Relaxed structures from a DFT study of the etch step (*O)SiF3 + CH3F(g) → *OCH3 + SiF4(g) (CH3F breaking the last Si-O back bond; once the site has reacted with 2 HF) on α-cristobalite SiO2(101) with 4.9 F per nm²

They can include metastable forms and reference structures, such as a clean host or a free molecule. Learned potentials proposed many of the starting structures, and made any amorphous part.

A slab (CF11H13O56Si32), relaxed in r2SCAN+rVV10 with the first 40 atoms held:
113
Lattice="12.8567 0 0 -2.0524 12.6918 0 0 0 25" pbc="T T F"
H 7.08 2.814 6
H 3.353 5.987 6
H -0.375 9.16 6
H 8.755 12.333 6
H 1.73 0.184 6.474
H 10.859 3.357 6.474
H 7.132 6.53 6.474
H 3.405 9.703 6.474
O 5.86 1.102 7.332
O 2.133 4.275 7.332
O 11.262 7.448 7.332
O 7.535 10.621 7.332
Si 6.589 2.542 7.355
Si 2.862 5.715 7.355
Si -0.866 8.888 7.355
Si 8.264 12.061 7.355
Si 2.254 0.295 7.843
O 9.267 0.518 7.774
Si 11.383 3.467 7.843
O 5.539 3.691 7.774
Si 7.656 6.64 7.843
O 1.812 6.864 7.774
Si 3.929 9.813 7.843
O 10.941 10.037 7.774
O 0 2.816 7.898
O 9.129 5.989 7.898
O 5.402 9.162 7.898
O 1.675 12.335 7.898
Si 5.232 0.017 8.345
O 2.383 1.84 8.29
Si 1.505 3.19 8.345
O 11.512 5.013 8.29
Si 10.634 6.363 8.345
O 7.785 8.186 8.29
Si 6.907 9.536 8.345
O 4.058 11.358 8.29
O 7.806 2.577 8.414
O 4.078 5.75 8.414
O 0.351 8.923 8.414
O 9.481 12.096 8.414
Si 5.376 4.892 8.845
Si 1.65 8.065 8.843
Si 10.78 11.238 8.844
Si 9.098 1.715 8.851
O 10.407 2.667 8.868
O 6.682 5.843 8.865
O 2.954 9.018 8.865
O -0.776 12.195 8.866
O 5.263 0.648 9.83
O 1.553 3.838 9.825
O 10.676 7.01 9.826
O 6.93 10.18 9.826
O 8.885 1.127 10.35
O 5.168 4.308 10.334
O 1.455 7.469 10.33
O 10.587 10.636 10.327
O 5.828 8.258 11.222
Si 4.723 0.345 11.324
O 0.406 2.075 11.346
Si 1.07 3.544 11.334
O 9.479 5.239 11.299
Si 10.166 6.698 11.324
Si 6.395 9.778 11.29
O 1.948 11.585 11.288
O 11.101 0.641 11.706
O 3.604 1.443 11.742
O 5.211 10.808 11.689
Si 9.618 1.266 11.78
O 7.333 3.79 11.752
Si 5.835 4.375 11.806
O -0.013 4.653 11.779
O 3.585 6.953 11.821
Si 2.108 7.603 11.803
O 9.09 7.81 11.782
Si -1.635 10.752 11.81
O -0.167 10.084 11.856
H 6.786 0.211 12.2
O 9.715 2.807 12.244
O 2.246 9.151 12.246
Si 12.576 0.958 12.269
Si 8.813 4.14 12.27
O 5.928 5.896 12.347
Si 5.101 7.265 12.259
Si 1.337 10.48 12.281
O -1.471 12.297 12.254
O 5.887 0.475 12.425
O 2.31 3.622 12.363
O 11.406 6.757 12.357
O 7.609 9.885 12.354
H 4.862 10.728 12.584
Si 3.548 2.675 12.78
O 4.908 3.527 12.807
Si -0.168 5.894 12.802
O 1.155 6.808 12.831
Si 8.918 9.053 12.799
O 10.235 9.973 12.814
O 8.785 0.415 12.884
F 12.478 1.501 13.743
F 8.805 4.751 13.721
F 5.106 7.972 13.671
F 1.348 11.05 13.748
F 3.305 2.14 14.237
F 7.271 2.473 14.269
F -0.401 5.35 14.253
F 8.692 8.515 14.254
Si 6.94 12.409 14.312
F 8.351 11.73 14.398
F 5.821 11.322 14.485
H 6.787 4.125 15.334
C 6.737 3.04 15.431
F 8.904 0.708 15.514
H 5.705 2.706 15.527
H 7.334 2.705 16.278

A slab (CF7H13O56Si31), relaxed in r2SCAN+rVV10 with the first 40 atoms held:
108
Lattice="12.8567 0 0 -2.0524 12.6918 0 0 0 25" pbc="T T F"
H 7.08 2.814 6
H 3.353 5.987 6
H -0.375 9.16 6
H 8.755 12.333 6
H 1.73 0.184 6.474
H 10.859 3.357 6.474
H 7.132 6.53 6.474
H 3.405 9.703 6.474
O 5.86 1.102 7.332
O 2.133 4.275 7.332
O 11.262 7.448 7.332
O 7.535 10.621 7.332
Si 6.589 2.542 7.355
Si 2.862 5.715 7.355
Si -0.866 8.888 7.355
Si 8.264 12.061 7.355
Si 2.254 0.295 7.843
O 9.267 0.518 7.774
Si 11.383 3.467 7.843
O 5.539 3.691 7.774
Si 7.656 6.64 7.843
O 1.812 6.864 7.774
Si 3.929 9.813 7.843
O 10.941 10.037 7.774
O 0 2.816 7.898
O 9.129 5.989 7.898
O 5.402 9.162 7.898
O 1.675 12.335 7.898
Si 5.232 0.017 8.345
O 2.383 1.84 8.29
Si 1.505 3.19 8.345
O 11.512 5.013 8.29
Si 10.634 6.363 8.345
O 7.785 8.186 8.29
Si 6.907 9.536 8.345
O 4.058 11.358 8.29
O 7.806 2.577 8.414
O 4.078 5.75 8.414
O 0.351 8.923 8.414
O 9.481 12.096 8.414
Si 9.103 1.72 8.838
Si 5.377 4.893 8.844
Si 1.65 8.066 8.845
Si 10.78 11.238 8.844
O 10.408 2.673 8.868
O 6.683 5.844 8.866
O 2.954 9.018 8.864
O -0.775 12.195 8.864
O 5.273 0.648 9.835
O 1.519 3.822 9.832
O 10.656 6.985 9.837
O 6.951 10.155 9.833
O 8.898 1.129 10.328
O 5.174 4.296 10.327
O 1.447 7.474 10.33
O 10.587 10.651 10.333
Si 4.653 0.454 11.317
O 0.153 2.166 11.328
Si 0.932 3.586 11.314
Si 10.079 6.758 11.325
O 5.688 8.392 11.289
Si 6.343 9.874 11.307
O 9.297 5.341 11.352
O 1.894 11.691 11.365
O 3.503 1.581 11.579
O -0.1 4.768 11.685
O 9.057 7.945 11.703
O 5.191 10.926 11.696
Si 9.503 1.321 11.804
Si 5.743 4.428 11.833
Si 2.047 7.654 11.821
Si -1.67 10.832 11.824
O 7.222 3.772 11.925
O 3.514 6.986 11.907
O -0.203 10.177 11.926
O 10.948 0.63 11.963
H 5.505 11.75 12.098
O 9.652 2.876 12.218
O 2.192 9.208 12.219
O -1.535 12.396 12.213
Si 12.472 1.025 12.323
Si 8.725 4.193 12.319
O 5.89 5.972 12.279
Si 5.034 7.333 12.308
Si 1.316 10.551 12.332
H 6.666 0.804 12.404
O 2.121 3.623 12.402
O 11.284 6.792 12.397
O 7.559 9.978 12.379
O 5.712 0.681 12.502
Si 3.419 2.717 12.727
O 8.417 0.563 12.762
O 4.732 3.646 12.805
Si -0.253 5.949 12.777
O 1.045 6.894 12.83
Si 8.875 9.141 12.773
O 10.172 10.092 12.835
F 12.529 1.569 13.798
F 8.772 4.71 13.805
F 5.089 7.931 13.762
F 1.35 11.064 13.818
F 3.219 2.057 14.135
C 8.637 0.39 14.182
F -0.451 5.327 14.203
F 8.675 8.535 14.208
H 7.306 12.281 14.339
H 7.681 0.124 14.626
H 9.002 1.318 14.625

A slab (CF7H13O56Si31), relaxed in r2SCAN+rVV10 with the first 40 atoms held:
108
Lattice="12.8567 0 0 -2.0524 12.6918 0 0 0 25" pbc="T T F"
H 7.08 2.814 6
H 3.353 5.987 6
H -0.375 9.16 6
H 8.755 12.333 6
H 1.73 0.184 6.474
H 10.859 3.357 6.474
H 7.132 6.53 6.474
H 3.405 9.703 6.474
O 5.86 1.102 7.332
O 2.133 4.275 7.332
O 11.262 7.448 7.332
O 7.535 10.621 7.332
Si 6.589 2.542 7.355
Si 2.862 5.715 7.355
Si -0.866 8.888 7.355
Si 8.264 12.061 7.355
Si 2.254 0.295 7.843
O 9.267 0.518 7.774
Si 11.383 3.467 7.843
O 5.539 3.691 7.774
Si 7.656 6.64 7.843
O 1.812 6.864 7.774
Si 3.929 9.813 7.843
O 10.941 10.037 7.774
O 0 2.816 7.898
O 9.129 5.989 7.898
O 5.402 9.162 7.898
O 1.675 12.335 7.898
Si 5.232 0.017 8.345
O 2.383 1.84 8.29
Si 1.505 3.19 8.345
O 11.512 5.013 8.29
Si 10.634 6.363 8.345
O 7.785 8.186 8.29
Si 6.907 9.536 8.345
O 4.058 11.358 8.29
O 7.806 2.577 8.414
O 4.078 5.75 8.414
O 0.351 8.923 8.414
O 9.481 12.096 8.414
Si 9.103 1.721 8.837
Si 5.377 4.892 8.844
Si 1.65 8.066 8.845
Si 10.78 11.238 8.844
O 10.408 2.673 8.868
O 6.683 5.843 8.865
O 2.954 9.018 8.864
O -0.776 12.195 8.864
O 5.271 0.649 9.834
O 1.52 3.822 9.832
O 10.658 6.984 9.837
O 6.951 10.152 9.834
O 8.898 1.131 10.329
O 5.174 4.295 10.326
O 1.448 7.474 10.33
O 10.587 10.651 10.333
Si 4.654 0.458 11.318
O 0.157 2.165 11.327
Si 0.933 3.585 11.314
O 9.297 5.338 11.346
Si 10.079 6.755 11.324
O 5.681 8.398 11.295
Si 6.346 9.876 11.311
O 1.902 11.692 11.367
O 3.5 1.58 11.581
O -0.1 4.767 11.686
O 9.057 7.941 11.701
O 5.204 10.937 11.703
Si 9.505 1.323 11.803
Si 5.744 4.429 11.832
Si 2.047 7.653 11.822
Si -1.668 10.831 11.824
O 7.222 3.772 11.924
O 3.513 6.983 11.91
O -0.199 10.18 11.923
O 10.95 0.632 11.959
H 5.534 11.758 12.101
O 9.651 2.876 12.22
O 2.194 9.207 12.219
O -1.536 12.395 12.217
Si 12.474 1.025 12.323
Si 8.724 4.194 12.318
O 5.892 5.973 12.275
Si 5.032 7.332 12.31
Si 1.32 10.551 12.332
H 6.67 0.796 12.402
O 2.121 3.623 12.403
O 11.282 6.788 12.399
O 7.565 9.974 12.38
O 5.713 0.702 12.499
Si 3.419 2.718 12.728
O 8.42 0.561 12.762
O 4.731 3.649 12.805
Si -0.253 5.947 12.778
O 1.042 6.896 12.83
Si 8.88 9.136 12.773
O 10.178 10.086 12.835
F 12.527 1.572 13.798
F 8.772 4.715 13.801
F 5.088 7.923 13.768
F 1.351 11.062 13.819
F 3.221 2.059 14.138
C 8.632 0.404 14.184
F -0.448 5.324 14.204
F 8.683 8.528 14.207
H 7.366 12.361 14.354
H 7.695 0.053 14.61
H 8.905 1.359 14.633

A slab (CF7H13O56Si31), relaxed in r2SCAN+rVV10 with the first 40 atoms held:
108
Lattice="12.8567 0 0 -2.0524 12.6918 0 0 0 25" pbc="T T F"
H 7.08 2.814 6
H 3.353 5.987 6
H -0.375 9.16 6
H 8.755 12.333 6
H 1.73 0.184 6.474
H 10.859 3.357 6.474
H 7.132 6.53 6.474
H 3.405 9.703 6.474
O 5.86 1.102 7.332
O 2.133 4.275 7.332
O 11.262 7.448 7.332
O 7.535 10.621 7.332
Si 6.589 2.542 7.355
Si 2.862 5.715 7.355
Si -0.866 8.888 7.355
Si 8.264 12.061 7.355
Si 2.254 0.295 7.843
O 9.267 0.518 7.774
Si 11.383 3.467 7.843
O 5.539 3.691 7.774
Si 7.656 6.64 7.843
O 1.812 6.864 7.774
Si 3.929 9.813 7.843
O 10.941 10.037 7.774
O 0 2.816 7.898
O 9.129 5.989 7.898
O 5.402 9.162 7.898
O 1.675 12.335 7.898
Si 5.232 0.017 8.345
O 2.383 1.84 8.29
Si 1.505 3.19 8.345
O 11.512 5.013 8.29
Si 10.634 6.363 8.345
O 7.785 8.186 8.29
Si 6.907 9.536 8.345
O 4.058 11.358 8.29
O 7.806 2.577 8.414
O 4.078 5.75 8.414
O 0.351 8.923 8.414
O 9.481 12.096 8.414
Si 9.103 1.721 8.837
Si 5.377 4.892 8.844
Si 1.65 8.066 8.844
Si 10.78 11.238 8.844
O 10.408 2.674 8.868
O 6.683 5.844 8.865
O 2.954 9.018 8.864
O -0.775 12.195 8.864
O 5.273 0.649 9.834
O 1.519 3.823 9.832
O 10.653 6.981 9.839
O 6.951 10.154 9.832
O 8.899 1.13 10.328
O 5.175 4.294 10.326
O 1.449 7.473 10.329
O 10.588 10.651 10.333
Si 4.656 0.459 11.318
O 0.157 2.167 11.328
Si 0.934 3.587 11.314
Si 10.081 6.754 11.329
O 5.692 8.396 11.298
Si 6.348 9.877 11.309
O 9.301 5.335 11.36
O 1.902 11.694 11.368
O 3.504 1.583 11.581
O -0.099 4.769 11.687
O 9.058 7.94 11.71
O 5.199 10.932 11.701
Si 9.507 1.316 11.804
Si 5.746 4.426 11.831
Si 2.053 7.654 11.819
Si -1.664 10.831 11.822
O 7.223 3.767 11.924
O 3.519 6.984 11.903
O -0.196 10.178 11.919
O 10.955 0.629 11.959
H 5.523 11.762 12.084
O 9.65 2.869 12.225
O 2.2 9.208 12.217
O -1.53 12.394 12.214
Si 12.477 1.024 12.322
Si 8.724 4.187 12.325
O 5.897 5.97 12.273
Si 5.038 7.33 12.309
Si 1.322 10.55 12.331
H 6.67 0.803 12.409
O 2.122 3.625 12.403
O 11.288 6.793 12.399
O 7.57 9.984 12.375
O 5.714 0.695 12.502
Si 3.42 2.72 12.728
O 8.425 0.544 12.756
O 4.731 3.651 12.806
Si -0.248 5.952 12.778
O 1.051 6.896 12.829
Si 8.881 9.142 12.774
O 10.184 10.086 12.835
F 12.532 1.567 13.798
F 8.765 4.701 13.811
F 5.09 7.915 13.768
F 1.351 11.058 13.818
F 3.22 2.061 14.137
C 8.659 0.326 14.167
F -0.439 5.333 14.206
F 8.673 8.547 14.212
H 7.314 12.198 14.294
H 7.702 0.064 14.612
H 9.046 1.234 14.632

A slab (CF7H13O56Si31), relaxed in r2SCAN+rVV10 with the first 40 atoms held:
108
Lattice="12.8567 0 0 -2.0524 12.6918 0 0 0 25" pbc="T T F"
H 7.08 2.814 6
H 3.353 5.987 6
H -0.375 9.16 6
H 8.755 12.333 6
H 1.73 0.184 6.474
H 10.859 3.357 6.474
H 7.132 6.53 6.474
H 3.405 9.703 6.474
O 5.86 1.102 7.332
O 2.133 4.275 7.332
O 11.262 7.448 7.332
O 7.535 10.621 7.332
Si 6.589 2.542 7.355
Si 2.862 5.715 7.355
Si -0.866 8.888 7.355
Si 8.264 12.061 7.355
Si 2.254 0.294 7.843
O 9.266 0.518 7.774
Si 11.383 3.467 7.843
O 5.539 3.691 7.774
Si 7.656 6.64 7.843
O 1.812 6.864 7.774
Si 3.929 9.813 7.843
O 10.942 10.037 7.774
O 0 2.816 7.898
O 9.129 5.989 7.898
O 5.402 9.162 7.898
O 1.675 12.335 7.898
Si 5.232 0.017 8.345
O 2.383 1.84 8.29
Si 1.505 3.19 8.345
O 11.512 5.013 8.29
Si 10.634 6.363 8.345
O 7.785 8.186 8.29
Si 6.907 9.536 8.345
O 4.058 11.358 8.29
O 7.806 2.577 8.414
O 4.078 5.75 8.414
O 0.351 8.923 8.414
O 9.48 12.096 8.414
Si 9.103 1.72 8.838
Si 5.377 4.893 8.844
Si 1.65 8.066 8.845
Si 10.78 11.239 8.844
O 10.408 2.673 8.868
O 6.683 5.844 8.866
O 2.954 9.018 8.864
O -0.776 12.195 8.864
O 5.271 0.648 9.835
O 1.52 3.822 9.831
O 10.656 6.984 9.837
O 6.951 10.155 9.833
O 8.899 1.131 10.33
O 5.174 4.297 10.328
O 1.447 7.473 10.33
O 10.587 10.651 10.333
Si 4.649 0.467 11.318
O 0.137 2.182 11.331
Si 0.926 3.596 11.312
Si 10.073 6.767 11.324
O 5.672 8.406 11.292
Si 6.336 9.884 11.306
O 9.28 5.356 11.355
O 1.886 11.706 11.372
O 3.501 1.598 11.572
O -0.1 4.787 11.675
O 9.059 7.964 11.693
O 5.19 10.945 11.687
Si 9.498 1.331 11.807
Si 5.738 4.437 11.835
Si 2.042 7.661 11.823
Si -1.674 10.842 11.824
O 7.215 3.778 11.935
O 3.506 6.99 11.92
O -0.208 10.187 11.937
O 10.942 0.639 11.977
H 5.512 11.77 12.079
O 9.647 2.888 12.211
O 2.19 9.218 12.211
O -1.537 12.409 12.203
Si 12.468 1.036 12.326
Si 8.718 4.203 12.322
O 5.888 5.982 12.272
Si 5.028 7.341 12.311
Si 1.313 10.559 12.336
H 6.663 0.807 12.413
O 2.112 3.629 12.404
O 11.273 6.797 12.402
O 7.55 9.985 12.381
O 5.705 0.702 12.503
Si 3.413 2.728 12.725
O 8.407 0.576 12.763
O 4.722 3.663 12.809
Si -0.259 5.959 12.775
O 1.034 6.912 12.834
Si 8.871 9.152 12.77
O 10.163 10.111 12.837
F 12.538 1.573 13.803
F 8.774 4.714 13.809
F 5.092 7.933 13.768
F 1.355 11.061 13.825
F 3.219 2.06 14.131
C 8.627 0.384 14.18
F -0.451 5.325 14.196
F 8.675 8.54 14.201
H 7.335 12.308 14.327
H 7.682 0.058 14.611
H 8.936 1.321 14.645

A slab (CF7H13O56Si31), relaxed in r2SCAN+rVV10 with the first 40 atoms held:
108
Lattice="12.8567 0 0 -2.0524 12.6918 0 0 0 25" pbc="T T F"
H 7.08 2.814 6
H 3.353 5.987 6
H -0.375 9.16 6
H 8.755 12.333 6
H 1.73 0.184 6.474
H 10.859 3.357 6.474
H 7.132 6.53 6.474
H 3.405 9.703 6.474
O 5.86 1.102 7.332
O 2.133 4.275 7.332
O 11.262 7.448 7.332
O 7.535 10.621 7.332
Si 6.589 2.542 7.355
Si 2.862 5.715 7.355
Si -0.866 8.888 7.355
Si 8.264 12.061 7.355
Si 2.254 0.295 7.843
O 9.267 0.518 7.774
Si 11.383 3.467 7.843
O 5.539 3.691 7.774
Si 7.656 6.64 7.843
O 1.812 6.864 7.774
Si 3.929 9.813 7.843
O 10.941 10.037 7.774
O 0 2.816 7.898
O 9.129 5.989 7.898
O 5.402 9.162 7.898
O 1.675 12.335 7.898
Si 5.232 0.017 8.345
O 2.383 1.84 8.29
Si 1.505 3.19 8.345
O 11.512 5.013 8.29
Si 10.634 6.363 8.345
O 7.785 8.186 8.29
Si 6.907 9.536 8.345
O 4.058 11.358 8.29
O 7.806 2.577 8.414
O 4.078 5.75 8.414
O 0.351 8.923 8.414
O 9.481 12.096 8.414
Si 9.103 1.72 8.838
Si 5.377 4.893 8.844
Si 1.65 8.066 8.845
Si 10.78 11.238 8.844
O 10.407 2.673 8.868
O 6.683 5.844 8.865
O 2.954 9.018 8.864
O -0.775 12.195 8.864
O 5.272 0.649 9.834
O 1.52 3.821 9.832
O 10.658 6.986 9.836
O 6.951 10.154 9.833
O 8.899 1.13 10.329
O 5.175 4.295 10.326
O 1.446 7.474 10.33
O 10.586 10.651 10.333
Si 4.656 0.461 11.318
O 0.151 2.168 11.327
Si 0.932 3.586 11.314
O 9.296 5.343 11.348
Si 10.08 6.759 11.324
O 5.679 8.403 11.295
Si 6.346 9.88 11.31
O 1.905 11.694 11.371
O 3.502 1.584 11.581
O -0.1 4.769 11.685
O 9.059 7.947 11.701
O 5.207 10.946 11.701
Si 9.503 1.326 11.805
Si 5.743 4.433 11.833
Si 2.046 7.654 11.821
Si -1.668 10.834 11.823
O 7.221 3.777 11.929
O 3.512 6.985 11.907
O -0.199 10.183 11.921
O 10.947 0.634 11.965
H 5.542 11.76 12.107
O 9.651 2.881 12.218
O 2.193 9.208 12.219
O -1.536 12.398 12.213
Si 12.472 1.027 12.323
Si 8.725 4.198 12.319
O 5.892 5.978 12.273
Si 5.031 7.337 12.309
Si 1.319 10.552 12.333
H 6.674 0.789 12.403
O 2.118 3.621 12.405
O 11.283 6.791 12.399
O 7.564 9.978 12.379
O 5.714 0.712 12.498
Si 3.42 2.72 12.728
O 8.416 0.57 12.766
O 4.729 3.656 12.806
Si -0.253 5.95 12.778
O 1.044 6.896 12.832
Si 8.88 9.141 12.773
O 10.178 10.091 12.835
F 12.528 1.57 13.799
F 8.776 4.716 13.804
F 5.083 7.927 13.766
F 1.349 11.06 13.82
F 3.227 2.06 14.138
C 8.605 0.454 14.195
F -0.45 5.326 14.203
F 8.682 8.533 14.207
H 7.431 12.534 14.4
H 8.721 1.443 14.64
H 5.663 12.667 14.597
